Relaxed structures from a DFT study of a regular O atom near the interface of amorphous Al2O3 on amorphous InGaZn4O7

They can include metastable forms and reference structures, such as a clean host or a free molecule. Learned potentials proposed many of the starting structures, and made any amorphous part.

A reaction's end (Al52Ga11HIn11O155Zn44, charge +1), relaxed in r2SCAN:
274
Lattice="11 0 0 0 11 0 0 0 25.5228" pbc="T T T"
Al 3.599 1.332 0.037
Zn 3.548 4.401 0.044
Zn 0.534 1.326 0.194
O 5.552 3.97 0.154
Al 10.624 4.583 0.331
Zn 2.221 6.938 0.343
O 8.5 7.632 0.256
Zn 10.492 7.897 0.433
Zn 5.037 8.602 0.35
Ga 6.63 0.479 0.505
In 7.33 5.694 0.52
O 6.979 9.701 0.559
O 3.167 8.812 0.776
Zn 8.599 2.305 1.387
O 2.938 5.589 1.44
O 5.963 7.146 1.411
O 3.956 1.848 1.695
O 10.407 1.579 1.829
O 7.745 4.043 2.005
O 6.872 1.379 2.102
O 10.761 4.508 2.144
O 0.806 7.589 2.108
In 7.695 8.452 2.106
In 5.672 3.179 2.288
Zn 4.402 6.505 2.401
Zn 1.318 5.71 2.611
Zn 2.323 8.886 2.614
Zn 10.744 10.908 2.799
O 9.513 9.418 2.881
O 1.673 10.673 2.99
Ga 3.048 0.929 3.051
Zn 0.348 2.745 3.162
O 8.508 6.803 3.177
O 4.784 4.832 3.303
In 9.012 4.698 3.584
Zn 10.492 7.779 3.584
O 3.738 7.902 3.617
O 6.916 9.62 3.62
Zn 6.308 0.63 3.848
O 2.161 2.414 3.794
O 4.399 10.973 3.835
O 5.505 2.494 4.383
Zn 5.217 8.969 4.415
O 1.925 5.445 4.467
Ga 8.634 10.052 4.543
O 10.238 3.305 4.712
In 3.386 3.822 4.701
O 10.287 0.143 4.796
Zn 5.66 5.692 4.818
O 0.884 8.356 4.904
O 7.52 4.95 5.093
O 10.001 6.213 5.134
Ga 8.088 6.904 5.061
Zn 2.571 7.295 5.099
O 7.682 0.445 5.358
O 6.301 7.367 5.416
Zn 0.968 10.289 5.355
O 8.884 8.555 5.615
Zn 4.331 0.528 5.713
In 0.379 4.79 5.814
Zn 9.471 1.574 5.918
O 4.645 4.619 6.114
O 2.473 0.244 6.185
In 6.492 3.242 6.162
O 5.101 9.749 6.209
O 1.875 3.586 6.678
In 10.671 7.903 6.669
O 3.286 7.718 6.841
Zn 6.684 10.793 6.926
O 5.448 1.465 7.043
Zn 1.587 1.654 7.056
O 8.247 2.489 7.139
Zn 5.418 8.139 7.212
H 8.297 7.859 7.32
O 0.766 9.515 7.407
Zn 2.873 9.597 7.392
O 0.581 6.148 7.517
O 10.759 1.52 7.589
Zn 4.73 5.125 7.987
O 8.891 7.434 7.964
O 6.31 4.064 8.201
Zn 2.36 6.824 8.253
O 6.801 9.627 8.449
Zn 9.747 2.911 8.527
Ga 2.031 3.858 8.543
O 5.669 6.774 8.525
Zn 4.286 1.204 8.571
Zn 0.117 10.863 8.627
Zn 7.027 2.356 8.763
O 2.633 2.146 8.899
Zn 7.318 5.66 8.937
O 3.873 10.324 8.908
O 3.166 5.156 9.135
Zn 10.396 5.724 9.107
O 8.862 4.564 9.3
O 0.47 3.98 9.482
In 8.297 8.733 9.62
O 9.633 10.29 9.76
O 5.752 1.401 9.944
O 2.396 7.754 9.887
Zn 5.7 10.278 10.049
O 8.601 2.118 10.07
O 1.229 0.021 10.254
O 10.48 7.167 10.363
Zn 5.505 7.295 10.39
O 7.517 7.039 10.534
In 2.886 9.649 10.687
Ga 8.636 0.481 10.873
In 2.192 1.744 10.991
Ga 8.455 3.728 11.103
Ga 1.13 7.315 11.123
Zn 3.485 5.14 11.225
O 4.815 8.887 11.242
O 7.344 10.228 11.218
O 6.63 3.961 11.302
Ga 5.453 2.512 11.378
O 3.752 3.224 11.53
Zn 0.477 4.405 11.45
Zn 10.881 10.109 11.467
O 3.543 0.351 11.796
Zn 9.023 6.92 11.812
O 9.655 4.931 11.856
O 4.941 6.174 11.946
O 1.743 5.798 12.074
O 1.245 8.883 12.077
O 0.768 2.664 12.208
O 9.784 0.466 12.283
O 9.42 8.665 12.652
Zn 6.479 5.339 12.754
O 8.447 2.662 12.859
Zn 4.745 7.875 12.983
Zn 7.777 9.595 13.038
O 5.691 1.618 13.084
Ga 10.193 2.054 13.202
Al 4.174 0.542 13.401
O 8.016 6.234 13.616
Zn 0.023 8.601 13.702
Zn 9.674 5.29 13.827
O 3.022 7.543 13.879
Zn 4.315 3.299 14.025
Al 2.021 6.081 14.042
Ga 7.118 2.446 14.104
O 6.362 8.332 14.09
Zn 1.619 2.648 14.172
O 2.71 4.423 14.232
O 0.223 6.673 14.222
O 3.258 1.668 14.29
O 6.174 4.089 14.306
O 4.244 9.984 14.31
O 10.481 3.708 14.404
O 0.229 1.258 14.453
O 7.207 10.654 14.581
O 1.244 9.631 14.849
Al 2.867 8.934 14.938
Al 7.574 7.316 14.974
Al 5.795 9.763 15.244
Al 0.361 10.992 15.576
O 7.797 1.899 15.747
O 9.057 7.805 15.84
O 9.7 10.41 15.941
Al 8.125 0.19 15.962
Al 5.881 4.778 16.045
O 4.331 5.695 15.993
O 1.819 6.02 15.989
O 4.585 3.253 16.14
Al 10.745 3.753 16.121
Al 2.96 4.425 16.142
Al 0.173 6.715 16.055
O 6.805 6.374 16.219
O 1.482 3.244 16.257
O 5.32 0.157 16.536
O 10.099 5.405 16.578
O 3.189 8.427 16.587
O 6.392 8.906 16.684
O 7.381 4.149 16.967
Al 9.719 8.962 16.97
O 0.875 0.516 17.095
Al 4.817 1.781 17.081
O 0.324 8.198 17.067
O 9.833 2.843 17.25
Al 3.484 6.495 17.386
Al 1.593 1.986 17.536
Al 7.935 2.521 17.526
Al 8.531 5.366 17.525
O 7.725 0.039 17.712
Al 6.403 7.458 17.782
Al 1.917 8.661 17.82
O 3.267 1.525 17.92
O 3.051 4.724 17.921
Al 6.071 10.252 17.963
O 6.139 2.327 18.192
O 4.999 6.559 18.417
O 7.76 6.594 18.556
O 2.395 7.195 18.614
O 9.45 9.43 18.665
O 2.21 10.031 18.848
O 1.07 2.932 18.928
O 8.75 1.905 19.113
Al 10.169 3.064 19.107
O 9.154 4.573 19.082
O 5.957 8.822 19.056
Al 8.919 0.142 19.241
Al 3.31 0.35 19.25
O 5.069 0.127 19.317
Al 2.48 4.179 19.469
Al 5.709 3.083 19.709
O 6.422 4.68 20.043
O 3.903 3.084 20.082
O 1.103 5.283 20.063
Al 8.159 5.615 20.134
Al 5.16 5.922 20.055
O 0.7 8.405 20.148
Al 9.974 8.504 20.062
O 10.655 0.242 20.265
Al 1.986 6.955 20.319
Al 1.166 10.136 20.419
O 9.307 6.991 20.458
Al 5 8.644 20.541
O 3.54 5.566 20.622
O 7.735 10.789 20.559
Al 6.082 0.33 20.85
O 2.426 0.424 20.798
O 10.498 3.014 20.952
O 3.274 8.332 20.967
O 5.864 2.05 21.14
O 5.822 7.158 21.161
Al 0.544 4.346 21.418
Al 10.72 1.412 21.676
O 9.498 9.172 21.657
O 5.271 9.971 21.654
Al 4.199 2.601 21.82
O 2.157 3.744 22.046
O 8.356 5.521 22.002
O 1.795 6.627 22.13
Al 9.005 7.271 22.183
Al 8.371 10.454 22.238
O 0.927 10.056 22.369
O 9.218 1.088 22.539
Al 3.248 5.326 22.488
Al 2.321 0.306 22.593
Al 2.935 8.062 22.735
O 3.931 1.136 22.788
O 4.659 4.053 22.78
O 6.811 0.299 22.999
O 1.039 1.607 22.956
O 10.767 4.793 22.967
Al 5.928 7.22 23.031
O 7.61 7.896 23.016
O 4.17 6.821 23.139
Al 8.936 4.549 23.31
O 10.399 7.472 23.286
O 7.523 3.348 23.365
Al 10.585 9.291 23.372
Al 5.044 10.55 23.381
Al 7.875 1.633 23.541
O 3.235 9.827 23.49
Al 0.787 6.342 23.652
Al 1.626 3.26 23.783
Al 5.996 4.175 23.914
O 8.927 9.897 23.919
O 2.255 5.087 24.088
O 6.471 5.844 24.095
O 5.728 8.837 24.085
O 1.901 7.853 24.218
Al 7.674 8.826 24.569
O 3.017 2.743 24.774
Al 2.089 9.554 25.005
O 5.03 0.393 25.088
O 0.379 3.167 25.128
O 9.017 4.724 25.097
O 0.263 9.521 25.094
O 7.996 1.462 25.267
O 0.307 6.139 25.428
O 2.15 0.311 25.486

A reaction's end (Al52Ga11HIn11O155Zn44, charge +1), relaxed in r2SCAN:
274
Lattice="11 0 0 0 11 0 0 0 25.5228" pbc="T T T"
O 2.164 0.317 0.005
Zn 3.554 4.402 0.037
Al 3.608 1.348 0.051
Zn 0.539 1.329 0.198
O 5.523 3.93 0.169
O 8.528 7.716 0.2
Al 10.665 4.58 0.345
Zn 2.251 6.956 0.358
Zn 10.502 7.893 0.416
Zn 5.088 8.645 0.386
Ga 6.642 0.5 0.516
In 7.486 5.787 0.595
O 6.996 9.725 0.602
O 3.207 8.833 0.784
Zn 8.602 2.34 1.409
O 2.98 5.599 1.449
O 6.014 7.181 1.452
O 3.942 1.881 1.709
O 10.407 1.585 1.835
O 6.859 1.406 2.114
O 7.739 4.047 2.051
O 10.823 4.486 2.144
O 0.866 7.621 2.09
In 7.736 8.434 2.145
In 5.67 3.225 2.271
Zn 4.435 6.535 2.392
Zn 1.332 5.721 2.577
Zn 2.343 8.915 2.6
O 8.818 6.695 2.713
Zn 10.743 10.93 2.804
Ga 3.021 0.967 3.05
O 9.507 9.434 2.981
O 1.666 10.682 3.036
Zn 0.331 2.791 3.166
O 4.871 4.91 3.344
Zn 10.453 7.71 3.506
In 8.963 4.827 3.617
O 3.759 7.92 3.633
O 6.918 9.586 3.663
Zn 6.261 0.667 3.823
O 2.148 2.449 3.812
O 4.38 10.98 3.808
O 5.405 2.522 4.385
Zn 5.176 9.046 4.388
O 1.914 5.478 4.452
Ga 8.612 10.156 4.529
O 10.209 3.405 4.715
In 3.42 3.863 4.679
O 10.269 0.239 4.788
Zn 5.745 5.776 4.849
O 0.803 8.347 4.887
Zn 2.542 7.325 5.079
O 9.878 6.323 5.229
O 7.614 0.529 5.313
O 7.554 4.884 5.264
Zn 0.93 10.296 5.325
Zn 4.272 0.546 5.683
O 6.499 7.322 5.662
In 0.387 4.824 5.792
Zn 9.455 1.642 5.922
O 8.895 8.892 5.925
Ga 8.145 6.572 6.049
O 4.656 4.682 6.101
O 2.439 0.233 6.176
In 6.426 3.206 6.188
O 5.066 9.757 6.193
H 8.267 9.078 6.645
O 1.874 3.59 6.663
In 10.73 7.894 6.712
O 3.282 7.725 6.813
Zn 6.608 10.871 6.897
O 5.364 1.466 7.035
Zn 1.569 1.669 7.021
O 8.198 2.455 7.166
Zn 5.455 8.156 7.235
O 0.786 9.519 7.404
Zn 2.896 9.598 7.379
O 0.632 6.125 7.488
O 10.745 1.514 7.581
O 8.853 7.001 7.766
Zn 4.685 5.13 7.977
O 6.241 4.029 8.224
Zn 2.408 6.802 8.232
O 6.883 9.558 8.302
Ga 1.992 3.853 8.532
Zn 4.253 1.204 8.607
Zn 9.741 2.873 8.559
O 5.609 6.761 8.559
Zn 0.112 10.864 8.615
Zn 7.03 2.364 8.811
O 2.587 2.133 8.895
O 3.916 10.294 8.913
Zn 7.243 5.578 9.003
Zn 10.257 5.726 8.991
O 3.137 5.133 9.149
O 8.799 4.476 9.343
O 0.408 3.998 9.428
In 8.373 8.533 9.384
O 9.607 10.172 9.677
O 2.338 7.765 9.839
O 5.74 1.368 9.941
Zn 5.716 10.204 10.009
O 8.593 2.046 10.081
O 1.209 10.989 10.244
O 10.405 7.177 10.268
Zn 5.49 7.271 10.414
O 7.511 7.012 10.488
In 2.872 9.62 10.688
Ga 8.606 0.366 10.793
In 2.166 1.717 10.991
Ga 8.445 3.671 11.13
Ga 1.066 7.291 11.053
Zn 3.462 5.112 11.237
O 4.787 8.854 11.25
O 7.307 10.153 11.167
O 6.615 3.918 11.313
Ga 5.43 2.475 11.382
Zn 0.432 4.399 11.392
Zn 10.844 10.047 11.432
O 3.73 3.191 11.509
O 3.512 0.323 11.799
O 9.626 4.932 11.848
Zn 8.985 6.913 11.806
O 1.699 5.79 12.028
O 4.932 6.138 11.958
O 1.207 8.833 12.046
O 9.749 0.418 12.214
O 0.724 2.656 12.161
O 9.403 8.639 12.649
Zn 6.468 5.302 12.767
O 8.448 2.644 12.873
Zn 4.738 7.845 12.995
Zn 7.747 9.575 13.001
O 5.67 1.594 13.092
Ga 10.181 1.992 13.151
Al 4.143 0.528 13.404
O 8.005 6.212 13.616
Zn 0.012 8.583 13.69
Zn 9.67 5.258 13.816
O 3.006 7.529 13.868
Zn 4.303 3.28 14.046
Al 1.995 6.074 14.024
Ga 7.106 2.415 14.108
O 6.356 8.319 14.089
Zn 1.581 2.665 14.155
O 2.705 4.425 14.209
O 0.205 6.659 14.209
O 3.22 1.667 14.27
O 6.171 4.063 14.315
O 4.234 9.974 14.319
O 0.228 1.213 14.393
O 10.504 3.686 14.395
O 7.211 10.64 14.57
O 1.238 9.607 14.838
Al 2.861 8.913 14.938
Al 7.577 7.306 14.971
Al 5.795 9.757 15.241
Al 0.363 10.98 15.554
O 7.797 1.885 15.748
O 9.065 7.797 15.837
O 9.705 10.403 15.941
Al 8.125 0.175 15.959
Al 5.882 4.771 16.049
O 4.331 5.692 15.992
O 1.8 6.006 15.97
Al 0.158 6.712 16.043
O 4.579 3.246 16.142
Al 10.746 3.753 16.115
Al 2.945 4.437 16.134
O 1.484 3.242 16.248
O 6.806 6.369 16.22
O 5.327 0.155 16.536
O 10.092 5.398 16.572
O 3.19 8.41 16.586
O 6.397 8.903 16.684
O 7.385 4.143 16.97
Al 9.725 8.956 16.971
O 0.889 0.523 17.061
Al 4.824 1.779 17.088
O 0.327 8.186 17.069
O 9.837 2.842 17.247
Al 3.505 6.491 17.4
Al 1.603 1.986 17.528
Al 7.943 2.514 17.524
Al 8.536 5.358 17.532
O 7.733 0.033 17.713
Al 6.416 7.454 17.786
Al 1.92 8.65 17.824
O 3.274 1.525 17.927
O 3.05 4.727 17.918
Al 6.079 10.248 17.966
O 6.147 2.326 18.194
O 5.02 6.546 18.423
O 7.777 6.597 18.558
O 2.416 7.195 18.623
O 9.462 9.429 18.668
O 2.209 10.032 18.838
O 1.079 2.933 18.921
O 8.761 1.905 19.112
Al 10.181 3.066 19.106
O 9.166 4.575 19.088
O 5.966 8.818 19.061
Al 8.93 0.142 19.242
Al 3.319 0.341 19.246
O 5.079 0.125 19.317
Al 2.492 4.179 19.471
Al 5.727 3.091 19.711
O 3.924 3.101 20.091
O 6.443 4.686 20.05
O 1.124 5.288 20.07
Al 8.175 5.62 20.145
Al 5.181 5.927 20.071
O 0.716 8.405 20.149
Al 9.989 8.505 20.066
O 10.666 0.247 20.265
Al 2.01 6.958 20.33
Al 1.175 10.138 20.42
O 9.32 6.994 20.469
O 3.559 5.579 20.634
Al 5.025 8.646 20.558
O 7.744 10.796 20.561
Al 6.091 0.338 20.849
O 2.44 0.421 20.791
O 10.518 3.023 20.949
O 3.295 8.341 20.977
O 5.886 2.06 21.141
O 5.844 7.16 21.179
Al 0.56 4.354 21.424
Al 10.732 1.421 21.674
O 9.514 9.184 21.657
O 5.291 9.981 21.663
Al 4.233 2.623 21.834
O 8.363 5.537 22.023
O 2.177 3.754 22.05
O 1.818 6.639 22.142
Al 9.017 7.287 22.194
Al 8.387 10.473 22.237
O 0.946 10.06 22.366
O 9.226 1.114 22.534
Al 3.272 5.335 22.501
Al 2.341 0.314 22.584
Al 2.958 8.072 22.747
O 3.95 1.146 22.78
O 4.695 4.075 22.803
O 1.056 1.608 22.947
O 6.827 0.315 23.014
O 10.782 4.804 22.97
O 7.622 7.929 23.014
Al 5.956 7.225 23.065
O 4.196 6.832 23.157
Al 8.952 4.564 23.33
O 10.419 7.485 23.293
O 7.54 3.368 23.395
Al 10.603 9.306 23.375
Al 5.061 10.57 23.389
O 3.25 9.845 23.499
Al 7.892 1.65 23.557
Al 0.809 6.352 23.66
Al 1.637 3.259 23.778
O 8.949 9.933 23.913
Al 6.021 4.205 23.971
O 2.272 5.092 24.094
O 5.75 8.864 24.105
O 6.508 5.872 24.175
O 1.926 7.864 24.231
Al 7.685 8.875 24.567
O 3.019 2.739 24.766
Al 2.111 9.567 25.015
O 5.041 0.412 25.1
O 0.389 3.161 25.117
O 9.056 4.728 25.12
O 0.284 9.535 25.095
O 8.014 1.478 25.286
O 0.335 6.143 25.437

A reaction's end (Al52Ga11HIn11O155Zn44, charge +1), relaxed in HSE06:
274
Lattice="11 0 0 0 11 0 0 0 25.5228" pbc="T T T"
Al 3.604 1.326 0.008
Zn 3.559 4.397 0.032
O 5.563 3.974 0.142
Zn 0.543 1.333 0.177
O 8.502 7.635 0.25
Al 10.633 4.59 0.309
Zn 2.224 6.943 0.317
Zn 5.047 8.601 0.332
Zn 10.498 7.897 0.412
Ga 6.637 0.475 0.481
In 7.339 5.7 0.503
O 6.984 9.698 0.544
O 3.169 8.808 0.743
Zn 8.605 2.296 1.368
O 2.946 5.601 1.417
O 5.973 7.145 1.393
O 3.968 1.841 1.666
O 10.42 1.577 1.82
O 7.759 4.051 1.988
O 6.876 1.377 2.073
O 10.769 4.516 2.121
O 0.804 7.593 2.104
In 7.703 8.453 2.089
In 5.695 3.179 2.267
Zn 4.406 6.51 2.387
Zn 1.326 5.717 2.585
Zn 2.327 8.899 2.579
Zn 10.754 10.909 2.805
O 9.51 9.419 2.881
O 1.689 10.693 2.936
Ga 3.058 0.942 3.028
Zn 0.353 2.761 3.147
O 8.494 6.8 3.162
O 4.788 4.827 3.276
In 9.014 4.706 3.567
Zn 10.496 7.787 3.583
O 3.735 7.913 3.6
O 6.92 9.618 3.595
O 4.402 0.011 3.845
Zn 6.314 0.649 3.841
O 2.184 2.434 3.772
O 5.582 2.523 4.348
Zn 5.234 8.963 4.398
O 1.929 5.452 4.454
Ga 8.626 10.038 4.533
O 10.245 3.332 4.69
In 3.388 3.85 4.659
O 10.275 0.138 4.792
Zn 5.688 5.645 4.803
O 0.872 8.364 4.918
Ga 8.08 6.9 5.037
O 7.546 4.949 5.092
O 10.01 6.22 5.106
Zn 2.566 7.322 5.085
O 7.683 0.424 5.355
O 6.289 7.344 5.386
Zn 0.924 10.283 5.408
O 8.873 8.54 5.604
Zn 4.285 0.474 5.729
In 0.383 4.805 5.789
Zn 9.45 1.552 5.931
O 4.636 4.594 6.091
O 2.433 0.233 6.218
In 6.484 3.219 6.16
O 5.111 9.728 6.194
O 1.837 3.601 6.695
In 10.652 7.887 6.662
O 3.256 7.723 6.849
Zn 6.658 10.797 6.92
O 5.408 1.462 7.022
Zn 1.57 1.675 7.067
O 8.221 2.47 7.145
Zn 5.373 8.103 7.176
H 8.307 7.884 7.301
O 0.72 9.497 7.422
Zn 2.818 9.588 7.437
O 0.553 6.144 7.506
O 10.74 1.506 7.598
Zn 4.721 5.121 7.969
O 8.881 7.467 7.962
O 6.304 4.069 8.176
Zn 2.33 6.818 8.261
Zn 9.725 2.896 8.54
O 5.661 6.773 8.52
O 6.789 9.675 8.473
Zn 4.27 1.208 8.574
Ga 2.009 3.862 8.554
Zn 0.096 10.855 8.648
Zn 7.012 2.38 8.785
O 2.611 2.154 8.911
Zn 7.314 5.667 8.922
O 3.846 10.332 8.919
O 3.157 5.156 9.12
Zn 10.385 5.716 9.116
O 8.844 4.559 9.312
O 0.458 3.988 9.499
In 8.262 8.759 9.603
O 9.617 10.28 9.783
O 2.381 7.769 9.886
O 5.729 1.418 9.95
O 8.584 2.116 10.09
Zn 5.688 10.299 10.069
O 1.226 0.016 10.267
O 10.5 7.133 10.391
Zn 5.507 7.299 10.392
O 7.522 7.066 10.52
In 2.878 9.651 10.698
Ga 8.636 0.481 10.892
In 2.184 1.736 10.999
Ga 8.447 3.725 11.12
Ga 1.144 7.31 11.14
Zn 3.49 5.132 11.241
O 4.801 8.889 11.239
O 7.337 10.247 11.239
O 6.625 3.945 11.328
Ga 5.438 2.508 11.398
O 3.739 3.215 11.518
Zn 0.467 4.406 11.474
Zn 10.87 10.091 11.474
O 3.53 0.35 11.812
Zn 9.022 6.931 11.806
O 9.64 4.923 11.874
O 4.948 6.178 11.948
O 1.751 5.794 12.09
O 1.248 8.878 12.087
O 0.772 2.658 12.217
O 9.797 0.474 12.283
O 9.431 8.668 12.664
Zn 6.474 5.332 12.777
O 8.45 2.653 12.882
Zn 4.74 7.883 12.986
Zn 7.783 9.595 13.05
O 5.679 1.623 13.103
Ga 10.198 2.05 13.213
Al 4.164 0.542 13.414
O 8.011 6.242 13.628
Zn 0.035 8.592 13.719
Zn 9.671 5.297 13.844
O 3.023 7.547 13.898
Ga 7.119 2.439 14.121
Zn 4.317 3.285 14.075
Al 2.032 6.081 14.065
O 6.361 8.34 14.097
Zn 1.615 2.65 14.187
O 0.235 6.67 14.246
O 3.251 1.665 14.3
O 6.175 4.079 14.328
O 2.716 4.425 14.253
O 4.242 9.988 14.327
O 10.491 3.715 14.415
O 0.219 1.263 14.475
O 7.212 10.654 14.597
O 1.246 9.641 14.868
Al 7.564 7.321 14.986
Al 2.864 8.937 14.957
Al 5.799 9.766 15.251
Al 0.361 -0.001 15.595
O 7.796 1.892 15.766
O 9.041 7.813 15.853
Al 8.121 0.185 15.983
O 4.332 5.685 16.007
O 1.83 6.019 16.008
O 9.702 10.414 15.958
Al 10.753 3.758 16.128
Al 5.883 4.776 16.06
Al 0.19 6.71 16.073
O 4.59 3.247 16.166
Al 2.964 4.424 16.16
O 6.791 6.375 16.223
O 1.487 3.249 16.271
O 5.329 0.159 16.548
O 10.104 5.41 16.586
O 3.182 8.423 16.6
O 6.382 8.902 16.689
O 7.387 4.153 16.971
Al 9.717 8.96 16.974
O 0.878 0.531 17.106
Al 4.828 1.776 17.107
O 0.321 8.194 17.073
O 9.835 2.864 17.258
Al 3.481 6.492 17.392
Al 1.601 1.993 17.549
Al 7.944 2.53 17.532
Al 8.542 5.356 17.537
O 7.727 0.02 17.725
Al 6.402 7.452 17.783
Al 1.913 8.654 17.831
O 3.272 1.52 17.933
O 3.057 4.723 17.934
Al 6.075 10.244 17.968
O 6.151 2.332 18.206
O 4.996 6.564 18.422
O 7.758 6.584 18.554
O 2.389 7.187 18.616
O 9.461 9.429 18.669
O 1.074 2.937 18.936
O 2.208 10.027 18.85
O 8.765 1.896 19.101
Al 10.175 3.063 19.109
O 9.154 4.57 19.093
O 5.964 8.817 19.058
Al 8.924 0.136 19.241
O 5.072 0.121 19.317
Al 3.313 0.338 19.252
Al 2.488 4.181 19.48
Al 5.712 3.087 19.718
O 6.421 4.683 20.047
O 3.91 3.088 20.088
O 1.11 5.279 20.067
Al 8.157 5.619 20.133
Al 5.161 5.924 20.055
Al 9.982 8.508 20.064
O 0.706 8.405 20.15
O 10.657 0.237 20.265
Al 1.994 6.948 20.319
Al 1.167 10.136 20.42
O 9.296 7.003 20.451
Al 5.009 8.641 20.537
O 3.545 5.563 20.621
O 7.741 10.791 20.558
Al 6.089 0.329 20.849
O 2.429 0.418 20.795
O 10.503 3.008 20.95
O 3.285 8.323 20.958
O 5.863 2.048 21.141
O 5.828 7.157 21.158
Al 0.552 4.336 21.414
O 5.277 9.97 21.645
Al 10.728 1.405 21.671
O 9.503 9.173 21.656
Al 4.2 2.6 21.82
O 2.167 3.742 22.038
O 8.368 5.523 21.994
O 1.806 6.623 22.121
Al 9.008 7.273 22.176
Al 8.38 10.457 22.233
O 0.926 10.068 22.365
O 9.225 1.086 22.534
Al 3.252 5.324 22.482
Al 2.322 0.308 22.588
Al 2.948 8.055 22.721
O 3.93 1.135 22.784
O 4.664 4.049 22.781
O 1.044 1.613 22.943
O 6.817 0.299 22.982
O 10.774 4.79 22.957
Al 5.936 7.218 23.022
O 7.617 7.89 23.012
O 4.179 6.815 23.133
Al 8.945 4.555 23.302
O 10.406 7.469 23.27
O 7.535 3.352 23.357
Al 10.59 9.286 23.358
Al 5.046 10.545 23.366
Al 7.878 1.635 23.523
O 3.242 9.821 23.467
Al 0.794 6.341 23.634
Al 1.63 3.265 23.773
Al 6.007 4.177 23.906
O 8.931 9.893 23.909
O 2.26 5.087 24.076
O 6.48 5.843 24.087
O 5.736 8.836 24.068
O 1.904 7.856 24.189
Al 7.678 8.823 24.557
O 3.013 2.743 24.768
Al 2.091 9.553 24.973
O 5.037 0.387 25.069
O 0.382 3.173 25.113
O 9.025 4.736 25.084
O 0.27 9.514 25.073
O 7.996 1.46 25.244
O 2.155 0.311 25.441
O 0.317 6.144 25.41
